Relaxed structures from a DFT study of an N dangling bond (backed by two Si) near the interface of Si3N4 on the polar faces of Al0.25Ga0.75N

They can include metastable forms and reference structures, such as a clean host or a free molecule. Learned potentials proposed many of the starting structures, and made any amorphous part.

A reaction's end (Al20Ga55H20N146Si50, net moment 1 μB), relaxed in r2SCAN:
291
Lattice="11.4786 0 0 -0.4415 11.4701 0 -0.3003 -0.2072 23.7841" pbc="T T T"
H 7.267 10.328 0.017
N 10.193 1.205 0.478
N 0.041 6.635 0.54
N 9.174 4.413 0.682
N 6.988 1.984 0.781
N 3.832 2.718 0.832
N 0.75 3.525 0.842
N 6.089 5.03 0.762
N 2.123 8.902 0.834
N 10.558 9.684 0.816
N 4.302 11.083 0.772
N 1.632 0.42 0.94
N 3.1 5.808 0.942
N 8.301 7.374 0.914
N 5.241 8.045 0.903
N 7.464 10.426 1.002
Ga 8.736 2.505 1.245
Ga 10.137 7.86 1.328
Al 9.245 10.971 1.311
Ga 6.533 0.282 1.421
Ga 3.357 0.896 1.432
Al 0.403 1.683 1.354
Ga 5.687 3.193 1.395
Ga 10.951 4.877 1.4
Ga 7.833 5.576 1.443
Al 4.762 6.272 1.444
Ga 1.79 7.052 1.371
Al 0.836 10.19 1.407
Ga 2.579 4.1 1.455
Ga 6.984 8.635 1.536
Ga 3.899 9.334 1.489
N 9.224 10.94 3.228
N 0.355 1.756 3.269
N 8.787 2.518 3.251
N 10.963 4.848 3.311
N 10.1 7.844 3.288
N 0.858 10.078 3.318
N 6.524 0.209 3.368
N 3.488 0.956 3.379
N 5.659 3.324 3.353
N 2.574 4.058 3.402
N 7.822 5.55 3.365
N 4.822 6.331 3.367
N 1.734 7.114 3.368
N 6.945 8.615 3.445
N 3.894 9.322 3.415
Ga 1.681 0.447 3.916
Ga 10.095 1.243 3.939
Ga 6.994 2.016 3.929
Ga 9.199 4.289 3.949
Al 3.04 5.831 3.921
Ga 10.544 9.651 3.926
Ga 3.9 2.755 3.984
Ga 0.803 3.52 3.963
Al 6.084 5.059 3.971
Ga -0.035 6.612 3.989
Ga 8.329 7.345 3.973
Al 5.213 8.08 4.009
Al 2.134 8.858 3.992
Ga 7.452 10.436 3.965
Ga 4.341 11.145 4.03
N 2.996 5.845 5.846
N 1.691 0.461 5.889
N 10.094 1.228 5.891
N 6.985 1.959 5.899
N 3.893 2.751 5.927
N 0.772 3.545 5.918
N 9.25 4.301 5.899
N 6.104 5.044 5.856
N -0.033 6.559 5.939
N 8.333 7.361 5.909
N 5.189 8.13 5.888
N 2.161 8.853 5.894
N 10.533 9.652 5.877
N 7.419 10.456 5.917
N 4.366 11.13 5.981
Al 6.544 0.214 6.529
Ga 8.758 2.5 6.511
Ga 5.666 3.26 6.532
Ga 2.567 4.052 6.52
Al 10.98 4.803 6.52
Ga 7.871 5.558 6.495
Ga 4.771 6.321 6.515
Al 1.719 7.096 6.489
Ga 10.11 7.875 6.529
Ga 6.974 8.644 6.501
Al 3.89 9.366 6.52
Ga 0.829 10.146 6.547
Ga 9.208 10.916 6.54
Ga 3.45 0.964 6.56
Ga 0.382 1.738 6.556
N 6.534 0.215 8.432
N 10.989 4.79 8.415
N 7.824 5.553 8.43
N 1.724 7.095 8.378
N 6.943 8.625 8.445
N 3.92 9.329 8.41
N 3.419 1.001 8.523
N 0.415 1.7 8.526
N 8.755 2.502 8.452
N 5.628 3.283 8.489
N 2.609 4.006 8.481
N 4.825 6.315 8.473
N 10.104 7.911 8.47
N 0.843 10.191 8.52
N 9.209 10.914 8.491
Ga 9.197 4.311 9.027
Al 6.104 5.032 9.048
Ga -0.041 6.602 9.025
Ga 8.312 7.359 9.013
Al 5.219 8.09 9.027
Ga 10.085 1.235 9.108
Ga 6.978 1.997 9.091
Al 3.896 2.756 9.101
Ga 0.839 3.516 9.131
Ga 3.018 5.814 9.088
Ga 2.152 8.857 9.11
Ga 7.425 10.408 9.082
Ga 4.306 11.134 9.063
Al 1.715 0.453 9.167
Ga 10.556 9.692 9.188
N 9.191 4.311 10.95
N 6.125 5 10.941
N -0.02 6.641 10.947
N 8.341 7.38 10.921
N 5.208 8.086 10.913
N 3.899 2.764 11.001
N 2.962 5.84 11.035
N 7.427 10.41 11.044
N 4.259 11.048 11.003
N 1.683 0.453 11.092
N 10.065 1.295 11.052
N 7.036 1.979 11.062
N 0.815 3.494 11.13
N 2.177 8.804 11.076
N 10.555 9.754 11.207
Ga 10.964 4.865 11.524
Ga 6.46 0.166 11.589
Al 8.783 2.578 11.578
Ga 5.666 3.228 11.63
Ga 7.857 5.618 11.58
Ga 4.78 6.272 11.553
Ga 10.095 7.899 11.601
Ga 6.98 8.595 11.561
Al 3.925 9.267 11.605
Ga 3.472 0.968 11.709
Al 0.348 1.706 11.652
Al 1.666 7.069 11.673
Ga 2.6 4.056 11.782
Ga 9.126 11.025 11.755
Ga 0.941 10.116 11.863
H 0.223 1.511 13.231
H 3.712 1.123 13.287
N 6.085 0.006 13.42
N 8.94 2.944 13.385
N 6.976 8.279 13.447
N 10.791 5.198 13.45
N 8.07 5.767 13.495
N 5.001 6.109 13.451
N 1.39 7.15 13.545
N 9.988 7.814 13.494
N 4.055 8.691 13.553
N 5.571 3.143 13.724
N 2.946 4.274 13.657
N 9.016 -0.002 13.799
N 1.578 9.832 13.806
H 6.543 3.395 13.941
H -0.019 4.533 13.871
Si 9.145 4.565 13.933
H 4.258 9.627 13.946
Si 8.39 7.412 14.004
Si 5.485 7.617 14.041
Si -0.217 6.838 14.114
Si 4.55 4.656 14.209
H 0.435 2.655 14.293
Si 2.38 8.342 14.311
H 9.316 10.971 14.348
Si 5.599 1.342 14.448
Si 6.951 11.182 14.481
Si 8.831 1.723 14.566
N 0.545 3.388 15.007
N 7.253 1.384 15.14
Si 2.168 3.897 15.121
Si 0.897 10.606 15.096
N 1.524 0.807 15.369
N 10.667 10.648 15.505
N 9.199 4.322 15.601
N 3.369 2.741 15.71
N 8.458 7.849 15.712
N 4.652 0.465 15.77
N 10.085 1.838 15.775
N 5.682 7.654 15.753
N 6.583 10.174 15.784
N 4.708 4.839 15.94
N -0.388 6.785 15.866
Si 10.609 3.458 16.033
N 2.8 8.045 16.003
Si -0.105 0.808 16.117
Si 3.019 1.18 16.143
H 9.027 5.109 16.212
N 1.946 5.251 16.248
Si 7.03 8.586 16.293
Si 9.799 7.575 16.745
Si 4.364 7.93 16.746
N 1.272 10.022 16.741
Si 4.544 3.348 16.837
Si 5.264 10.864 16.777
H 6.45 2.092 16.939
Si 0.496 5.748 17.006
Si 3.443 5.396 17.05
Si -0.384 10.191 17.125
Si 2.5 9.168 17.445
N 4.235 9.577 17.381
N 11.069 4.2 17.477
N 5.702 2.373 17.581
H 6.818 6.031 17.697
N -0.17 0.305 17.834
N 2.579 1.36 17.789
N 10.292 8.912 17.782
N 9.402 6.43 17.945
N 6.846 0.112 18.025
N 4.051 6.704 17.951
N 7.08 8.765 18.006
N 3.499 4.01 18.053
H 2.023 0.624 18.197
N 0.612 6.755 18.436
Si 7.934 5.983 18.655
Si 7.369 10.36 18.731
Si 2.678 2.741 18.793
Si 10.083 3.888 18.941
Si 5.933 1.281 19.004
N 9.785 2.226 19.191
N 8.374 4.421 19.205
Si 10.576 6.519 19.224
N 2.102 8.859 19.186
Si 10.365 0.661 19.257
N 8.978 10.659 19.361
Si 10.109 9.293 19.486
Si 6.505 8.125 19.572
Si 4.281 6.278 19.673
N 4.982 -0.062 19.808
N 1.327 3.051 19.839
Si 1.609 7.276 19.793
N 10.951 4.999 19.943
N 3.823 2.302 19.971
N 5.433 4.903 20.016
N 2.57 5.871 20.134
N 7.505 6.863 20.103
N 4.896 7.924 20.124
N 6.403 2.47 20.239
N 9.906 7.774 20.171
N 6.642 9.755 20.173
Si 7.128 4.024 20.295
N 2.137 0.331 20.366
N -0.03 9.898 20.443
Si 1.718 10.074 20.431
Si 1.144 4.67 20.48
Si 3.778 0.746 20.647
Si 4.901 3.373 20.608
Si 4.784 9.741 20.653
Si 1.133 1.621 20.902
N 10.979 0.949 20.997
H -0.399 10.687 20.983
Si 8.699 7.377 21.323
N 0.71 7.377 21.419
H 0.166 8.239 21.377
N 3.136 9.884 21.526
Si 7.261 10.095 21.772
N 8.363 0.284 22.022
N 7.353 4.317 22.035
N 0.782 4.836 22.194
N 9.55 6.033 22.218
N 8.213 8.751 22.177
H 7.552 0.832 22.334
N 4.072 0.947 22.328
N 4.509 3.652 22.265
N 5.53 10.148 22.261
Si 9.792 1.266 22.391
N 1.666 2.299 22.401
N 10.111 3.042 22.388
H 5.482 6.145 22.39
Si -0.159 6.247 22.503
Si 8.96 4.41 22.692
Si 5.768 4.753 22.791
Si 4.049 10.831 22.807
Si 3.425 2.418 22.896
Si 0.372 3.356 22.903
H 1.898 8.673 23.597
H 10.201 9.451 23.576
H 7.944 7.325 23.687
H 4.97 7.897 23.666

A reaction's end (Al20Ga55H22N146Si50, net moment 1 μB), relaxed in HSE06:
293
Lattice="11.4786 0 0 -0.4415 11.4701 0 -0.3003 -0.2072 23.7841" pbc="T T T"
H 7.297 10.325 0.022
N 10.198 1.207 0.482
N 0.041 6.638 0.537
N 9.177 4.415 0.684
N 6.994 1.985 0.804
N 3.837 2.719 0.834
N 0.755 3.527 0.845
N 6.091 5.03 0.764
N 2.125 8.904 0.846
N 10.563 9.687 0.83
N 4.307 11.08 0.77
N 8.307 7.377 0.92
N 5.245 8.045 0.915
N 1.637 0.42 0.96
N 3.102 5.81 0.965
N 7.472 10.425 1.009
Ga 8.744 2.504 1.25
Ga 10.142 7.862 1.335
Al 9.252 10.974 1.323
Ga 6.539 0.279 1.424
Ga 3.365 0.897 1.435
Al 0.408 1.684 1.361
Ga 5.69 3.196 1.399
Ga 10.955 4.878 1.398
Ga 7.834 5.578 1.443
Ga 1.79 7.055 1.376
Al 0.84 10.193 1.424
Ga 2.583 4.098 1.46
Al 4.766 6.272 1.454
Ga 6.989 8.635 1.544
Ga 3.902 9.333 1.495
N 9.228 10.94 3.239
N 0.359 1.759 3.276
N 8.793 2.519 3.256
N 10.965 4.85 3.311
N 10.103 7.844 3.295
N 0.862 10.078 3.331
N 6.528 0.207 3.372
N 3.495 0.958 3.382
N 5.663 3.325 3.358
N 2.577 4.057 3.406
N 7.827 5.55 3.366
N 4.828 6.332 3.374
N 1.734 7.115 3.372
N 3.898 9.324 3.42
N 6.949 8.616 3.452
Ga 1.688 0.449 3.916
Ga 10.099 1.245 3.943
Ga 6.999 2.015 3.928
Al 3.043 5.832 3.919
Ga 10.548 9.65 3.932
Ga 3.905 2.757 3.989
Ga 0.804 3.524 3.965
Ga 9.204 4.29 3.951
Al 6.09 5.059 3.975
Ga -0.032 6.611 3.993
Ga 8.331 7.344 3.978
Al 5.217 8.081 4.014
Al 2.14 8.856 3.998
Ga 7.454 10.437 3.97
Ga 4.346 11.146 4.034
N 3 5.844 5.847
N 1.695 0.462 5.89
N 10.098 1.228 5.895
N 6.988 1.959 5.9
N 3.895 2.751 5.93
N 0.775 3.545 5.92
N 9.252 4.301 5.901
N 6.107 5.044 5.86
N -0.031 6.56 5.942
N 8.336 7.361 5.913
N 5.193 8.13 5.893
N 2.165 8.853 5.899
N 10.536 9.652 5.883
N 7.423 10.456 5.921
N 4.369 11.13 5.985
Al 6.548 0.213 6.53
Ga 8.762 2.499 6.511
Ga 5.669 3.259 6.532
Ga 2.57 4.053 6.52
Al 10.983 4.802 6.522
Ga 7.873 5.559 6.497
Ga 4.774 6.321 6.514
Al 1.723 7.094 6.49
Ga 10.113 7.874 6.533
Ga 6.976 8.645 6.504
Al 3.895 9.365 6.522
Ga 0.832 10.147 6.547
Ga 9.211 10.917 6.543
Ga 3.453 0.965 6.562
Ga 0.386 1.738 6.555
N 6.536 0.215 8.434
N 10.992 4.79 8.417
N 7.826 5.553 8.432
N 1.726 7.094 8.38
N 6.945 8.625 8.447
N 3.922 9.327 8.412
N 3.423 1 8.524
N 0.417 1.699 8.525
N 8.757 2.501 8.453
N 5.631 3.283 8.489
N 2.611 4.007 8.48
N 4.826 6.314 8.473
N 10.105 7.91 8.473
N 0.846 10.19 8.52
N 9.211 10.913 8.493
Ga 9.198 4.31 9.024
Al 6.106 5.032 9.049
Ga -0.039 6.602 9.023
Ga 8.313 7.359 9.015
Al 5.222 8.088 9.028
Ga 10.088 1.234 9.105
Ga 6.979 1.997 9.088
Al 3.897 2.757 9.101
Ga 0.843 3.515 9.127
Ga 3.021 5.814 9.089
Ga 2.154 8.856 9.107
Ga 7.426 10.407 9.082
Ga 4.31 11.132 9.061
Al 1.717 0.453 9.165
Ga 10.559 9.692 9.189
N 9.194 4.312 10.946
N 6.126 4.998 10.942
N -0.02 6.641 10.946
N 8.341 7.379 10.923
N 5.21 8.082 10.915
N 10.067 1.293 11.047
N 3.901 2.763 11
N 2.963 5.84 11.036
N 7.428 10.407 11.044
N 4.262 11.044 11
N 1.685 0.45 11.089
N 7.035 1.977 11.059
N 0.819 3.495 11.123
N 2.176 8.804 11.075
N 10.556 9.752 11.208
Ga 10.967 4.863 11.519
Ga 6.462 0.163 11.588
Al 0.351 1.708 11.643
Al 8.784 2.578 11.567
Ga 5.667 3.226 11.627
Ga 7.859 5.617 11.576
Ga 4.781 6.268 11.557
Ga 10.096 7.897 11.602
Ga 6.981 8.592 11.564
Al 3.925 9.261 11.6
Ga 3.475 0.964 11.7
Al 1.666 7.069 11.674
Ga 9.128 11.024 11.748
Ga 2.602 4.056 11.78
Ga 0.941 10.114 11.862
H 0.233 1.513 13.222
H 3.719 1.122 13.284
N 6.085 0.006 13.418
N 8.937 2.945 13.371
N 10.795 5.195 13.445
N 8.074 5.763 13.489
N 5.008 6.097 13.455
N 1.384 7.152 13.546
N 9.984 7.807 13.495
N 6.973 8.271 13.451
N 4.051 8.68 13.553
N 5.565 3.132 13.73
N 2.944 4.278 13.657
N 9.015 -0.003 13.794
N 1.574 9.828 13.809
H 6.535 3.384 13.947
H -0.021 4.53 13.87
Si 9.152 4.563 13.919
H 4.258 9.613 13.942
Si 8.388 7.403 14.005
Si 5.482 7.608 14.041
Si -0.222 6.833 14.112
Si 4.545 4.647 14.214
H 0.445 2.656 14.305
Si 2.377 8.341 14.31
H 9.315 10.977 14.345
Si 5.599 1.341 14.443
Si 8.837 1.72 14.545
Si 6.949 11.184 14.479
N 0.551 3.393 15.01
N 7.258 1.381 15.128
Si 2.169 3.908 15.123
Si 0.899 10.6 15.102
N 1.527 0.801 15.371
N 10.671 10.649 15.507
N 9.211 4.323 15.584
N 10.106 1.838 15.736
N 3.357 2.745 15.707
N 8.453 7.844 15.714
N 4.65 0.47 15.762
N 5.679 7.653 15.753
N 6.582 10.176 15.782
N 4.69 4.835 15.947
N -0.396 6.78 15.865
Si 10.612 3.461 16.023
N 2.798 8.047 16.004
Si -0.098 0.807 16.109
Si 3.018 1.184 16.144
H 9.03 5.105 16.196
N 1.937 5.254 16.254
Si 7.026 8.587 16.289
Si 9.796 7.573 16.745
Si 4.363 7.934 16.745
N 1.268 10.022 16.746
Si 4.513 3.347 16.842
Si 5.261 10.866 16.772
H 6.369 2.044 16.928
Si 0.482 5.748 17.008
Si 3.43 5.402 17.056
Si -0.389 10.196 17.128
H 8.364 2.143 17.332
Si 2.498 9.165 17.441
N 4.229 9.579 17.371
N 11.055 4.2 17.479
N 5.64 2.339 17.579
H 8.109 2.776 17.628
H 6.826 6.031 17.711
N -0.184 0.312 17.831
N 2.568 1.368 17.786
N 10.286 8.913 17.779
N 6.824 0.111 18.026
N 9.409 6.43 17.951
N 4.047 6.709 17.952
N 7.077 8.77 18.005
N 3.486 4.017 18.064
H 2.012 0.632 18.191
N 0.612 6.761 18.431
Si 7.944 5.992 18.669
Si 7.36 10.366 18.727
Si 2.676 2.738 18.802
Si 5.902 1.281 19.008
Si 10.096 3.908 18.956
N 8.39 4.442 19.239
Si 10.583 6.531 19.229
N 2.109 8.856 19.183
Si 10.381 0.657 19.281
N 9.82 2.24 19.253
N 8.974 10.665 19.358
Si 10.104 9.297 19.479
Si 6.504 8.131 19.57
Si 4.281 6.284 19.672
N 4.98 -0.066 19.816
Si 1.609 7.276 19.786
N 1.333 3.053 19.855
N 10.969 5.013 19.947
N 3.834 2.291 19.966
N 5.433 4.911 20.026
N 2.572 5.876 20.135
N 7.502 6.872 20.107
N 4.897 7.931 20.12
N 6.403 2.485 20.222
N 9.902 7.782 20.173
N 6.642 9.759 20.172
Si 7.126 4.04 20.306
N 2.138 0.332 20.364
N -0.025 9.901 20.421
Si 1.721 10.074 20.42
Si 1.156 4.678 20.488
Si 4.904 3.372 20.606
Si 3.776 0.737 20.655
Si 4.785 9.745 20.652
Si 1.137 1.618 20.915
N 10.994 0.936 21.021
H -0.39 10.687 20.968
Si 8.696 7.381 21.324
H 0.153 8.229 21.35
N 0.702 7.373 21.403
N 3.139 9.895 21.519
Si 7.264 10.095 21.771
N 8.375 0.277 22.032
N 7.352 4.318 22.043
N 0.785 4.837 22.199
N 9.548 6.034 22.216
N 8.205 8.748 22.18
H 7.563 0.833 22.32
N 4.07 0.945 22.333
N 4.511 3.646 22.263
N 5.532 10.149 22.256
Si 9.805 1.261 22.396
N 1.671 2.302 22.409
N 10.115 3.041 22.396
H 5.472 6.14 22.392
Si -0.164 6.245 22.496
Si 8.962 4.41 22.696
Si 5.766 4.75 22.792
Si 4.053 10.831 22.804
Si 3.427 2.417 22.898
Si 0.374 3.357 22.906
H 1.893 8.685 23.61
H 10.211 9.461 23.592
H 7.954 7.334 23.695
H 4.975 7.89 23.68

A reaction's end (Al20Ga55H22N146Si50, net moment 1 μB), relaxed in HSE06:
293
Lattice="11.4786 0 0 -0.4415 11.4701 0 -0.3003 -0.2072 23.7841" pbc="T T T"
H 7.294 10.319 0.021
N 10.198 1.204 0.475
N 0.04 6.634 0.534
N 9.175 4.411 0.679
N 6.992 1.982 0.802
N 3.832 2.717 0.832
N 0.751 3.525 0.837
N 6.089 5.028 0.766
N 2.123 8.902 0.846
N 10.563 9.684 0.828
N 4.306 11.077 0.771
N 8.306 7.374 0.92
N 5.244 8.043 0.915
N 1.637 0.418 0.958
N 3.1 5.808 0.964
N 7.471 10.423 1.007
Ga 8.744 2.5 1.244
Ga 10.141 7.86 1.333
Al 9.252 10.972 1.319
Ga 6.538 0.276 1.423
Ga 3.364 0.895 1.435
Al 0.406 1.681 1.357
Ga 5.687 3.193 1.398
Ga 10.953 4.875 1.394
Ga 7.834 5.575 1.442
Ga 1.788 7.053 1.374
Al 0.839 10.192 1.423
Ga 2.579 4.096 1.457
Al 4.764 6.27 1.455
Ga 6.988 8.633 1.544
Ga 3.901 9.331 1.496
N 9.228 10.939 3.236
N 0.358 1.758 3.273
N 8.793 2.517 3.253
N 10.965 4.848 3.308
N 10.103 7.843 3.294
N 0.862 10.077 3.33
N 6.527 0.206 3.371
N 3.495 0.956 3.382
N 5.662 3.323 3.357
N 2.576 4.056 3.404
N 7.826 5.549 3.366
N 4.827 6.33 3.375
N 1.733 7.114 3.371
N 3.898 9.323 3.421
N 6.949 8.615 3.452
Ga 1.687 0.448 3.915
Ga 10.098 1.244 3.941
Ga 6.999 2.014 3.926
Ga 9.203 4.288 3.95
Al 3.042 5.831 3.918
Ga 10.547 9.649 3.931
Ga 3.904 2.756 3.988
Ga 0.803 3.523 3.964
Al 6.089 5.057 3.974
Ga -0.033 6.609 3.992
Ga 8.331 7.343 3.977
Al 5.216 8.08 4.014
Al 2.139 8.855 3.997
Ga 7.454 10.436 3.969
Ga 4.345 11.145 4.034
N 3 5.844 5.846
N 1.695 0.462 5.89
N 10.098 1.228 5.894
N 6.989 1.959 5.899
N 3.896 2.751 5.929
N 0.775 3.545 5.919
N 9.253 4.301 5.9
N 6.108 5.043 5.859
N -0.031 6.559 5.942
N 8.336 7.361 5.913
N 5.193 8.13 5.893
N 2.165 8.853 5.898
N 10.536 9.652 5.882
N 7.424 10.456 5.921
N 4.369 11.13 5.985
Al 6.549 0.214 6.53
Ga 8.762 2.499 6.511
Ga 5.669 3.259 6.531
Ga 2.57 4.052 6.519
Al 10.984 4.802 6.522
Ga 7.874 5.558 6.497
Ga 4.774 6.32 6.514
Al 1.723 7.094 6.489
Ga 10.114 7.874 6.532
Ga 6.976 8.645 6.504
Al 3.896 9.365 6.522
Ga 0.832 10.147 6.546
Ga 9.212 10.917 6.542
Ga 3.454 0.965 6.562
Ga 0.386 1.738 6.555
N 6.538 0.216 8.435
N 10.993 4.79 8.418
N 7.828 5.553 8.432
N 1.728 7.095 8.379
N 6.946 8.626 8.448
N 3.924 9.328 8.412
N 3.424 1.001 8.524
N 0.418 1.7 8.526
N 8.758 2.501 8.453
N 5.633 3.283 8.489
N 2.613 4.008 8.48
N 4.828 6.315 8.473
N 10.106 7.911 8.473
N 0.847 10.191 8.519
N 9.213 10.914 8.494
Ga 9.2 4.31 9.027
Al 6.107 5.032 9.049
Ga -0.037 6.604 9.022
Ga 8.315 7.359 9.014
Al 5.223 8.089 9.028
Ga 10.089 1.235 9.107
Ga 6.982 1.998 9.09
Al 3.899 2.758 9.1
Ga 0.845 3.515 9.127
Ga 3.023 5.815 9.089
Ga 2.155 8.857 9.108
Ga 7.428 10.408 9.083
Ga 4.312 11.133 9.062
Al 1.719 0.453 9.165
Ga 10.561 9.693 9.189
N 6.127 5 10.943
N -0.017 6.643 10.945
N 8.343 7.381 10.922
N 5.212 8.083 10.916
N 3.903 2.765 11
N 9.197 4.313 10.951
N 2.965 5.842 11.036
N 7.431 10.409 11.046
N 4.266 11.046 11.002
N 1.688 0.451 11.089
N 10.069 1.295 11.05
N 7.038 1.979 11.061
N 0.821 3.496 11.123
N 2.178 8.807 11.076
N 10.558 9.754 11.208
Ga 10.972 4.866 11.518
Ga 6.466 0.166 11.589
Al 0.354 1.708 11.644
Al 8.787 2.578 11.575
Ga 5.669 3.228 11.627
Ga 7.86 5.62 11.576
Ga 4.783 6.27 11.558
Ga 10.098 7.899 11.602
Ga 6.983 8.594 11.564
Al 3.927 9.264 11.6
Ga 3.477 0.966 11.701
Al 1.669 7.072 11.674
Ga 2.605 4.058 11.779
Ga 9.132 11.026 11.751
Ga 0.943 10.117 11.865
H 0.237 1.508 13.222
H 3.721 1.123 13.286
N 6.092 0.012 13.421
N 8.941 2.946 13.382
N 10.802 5.2 13.442
N 8.078 5.767 13.489
N 5.011 6.1 13.456
N 1.388 7.157 13.546
N 9.986 7.812 13.494
N 6.975 8.275 13.452
N 4.053 8.685 13.554
N 5.569 3.135 13.73
N 2.95 4.279 13.656
N 9.019 0.002 13.806
N 1.569 9.833 13.815
H 6.539 3.386 13.946
H -0.015 4.535 13.869
Si 9.16 4.569 13.913
H 4.261 9.618 13.943
Si 8.391 7.408 14.005
Si 5.484 7.611 14.042
Si -0.218 6.84 14.113
Si 4.549 4.649 14.216
H 0.453 2.648 14.303
Si 2.378 8.348 14.313
Si 5.601 1.345 14.446
H 9.317 10.979 14.357
Si 6.953 11.189 14.484
Si 8.84 1.723 14.562
N 0.557 3.391 15.003
N 7.258 1.385 15.138
Si 2.174 3.908 15.121
Si 0.893 10.604 15.111
N 1.522 0.805 15.381
N 10.668 10.653 15.531
N 9.234 4.345 15.58
N 3.361 2.743 15.705
N 8.458 7.852 15.714
N 4.654 0.47 15.763
N 10.099 1.845 15.764
N 5.683 7.656 15.754
N 6.585 10.181 15.787
N 4.695 4.833 15.95
N -0.39 6.791 15.865
Si 10.625 3.463 16.022
N 2.803 8.05 16.005
Si -0.101 0.81 16.137
Si 3.019 1.182 16.145
H 9.069 5.131 16.19
N 1.941 5.257 16.25
Si 7.029 8.59 16.29
Si 9.801 7.582 16.748
Si 4.367 7.934 16.746
N 1.277 10.022 16.748
Si 4.515 3.344 16.843
Si 5.264 10.869 16.775
H 6.367 2.029 16.929
Si 0.487 5.754 17.005
H 7.927 3.179 17.056
Si 3.432 5.399 17.056
Si -0.373 10.2 17.149
Si 2.503 9.164 17.445
N 4.236 9.58 17.377
N 11.067 4.215 17.47
N 5.643 2.335 17.583
H 6.814 6.041 17.704
N 2.581 1.361 17.789
N 10.292 8.916 17.788
N -0.153 0.314 17.859
N 9.401 6.431 17.944
N 6.837 0.123 18.032
N 4.048 6.707 17.952
N 7.076 8.773 18.006
N 3.483 4.012 18.062
H 2.013 0.63 18.186
H 8.808 2.152 18.429
N 0.603 6.752 18.438
Si 7.933 5.997 18.661
Si 7.363 10.365 18.731
Si 2.668 2.734 18.8
Si 10.069 3.892 18.916
Si 5.898 1.279 19.015
N 9.656 2.212 18.992
N 8.37 4.447 19.233
Si 10.569 6.517 19.228
N 2.107 8.85 19.184
Si 10.363 0.687 19.282
N 8.973 10.674 19.356
Si 10.104 9.3 19.488
Si 6.497 8.131 19.569
Si 4.271 6.284 19.672
N 4.976 -0.062 19.816
N 1.299 3.034 19.831
Si 1.601 7.27 19.787
N 10.941 4.986 19.935
N 3.81 2.299 19.983
N 5.422 4.912 20.029
N 2.562 5.866 20.128
N 7.494 6.871 20.104
N 4.891 7.931 20.12
N 6.393 2.49 20.222
N 9.895 7.777 20.17
N 6.636 9.759 20.171
Si 7.106 4.056 20.303
N 2.136 0.323 20.362
N -0.028 9.893 20.436
Si 1.717 10.066 20.424
Si 1.13 4.663 20.473
Si 4.891 3.373 20.611
Si 3.768 0.737 20.657
Si 4.78 9.744 20.654
Si 1.127 1.603 20.91
N 10.988 0.937 21.003
H -0.386 10.702 20.955
Si 8.69 7.378 21.321
H 0.147 8.224 21.348
N 0.694 7.366 21.4
N 3.138 9.891 21.52
Si 7.261 10.094 21.768
N 8.372 0.278 22.023
N 7.344 4.323 22.041
N 0.774 4.831 22.186
N 9.543 6.032 22.214
N 8.2 8.747 22.177
H 7.567 0.827 22.338
N 4.065 0.942 22.334
N 4.506 3.646 22.268
N 5.53 10.15 22.256
Si 9.81 1.257 22.379
N 1.666 2.299 22.398
N 10.107 3.037 22.384
H 5.461 6.14 22.396
Si -0.17 6.241 22.493
Si 8.956 4.407 22.69
Si 5.76 4.75 22.796
Si 4.05 10.83 22.805
Si 3.42 2.414 22.895
Si 0.367 3.352 22.898
H 1.892 8.684 23.61
H 10.214 9.459 23.59
H 7.952 7.33 23.695
H 4.974 7.887 23.68
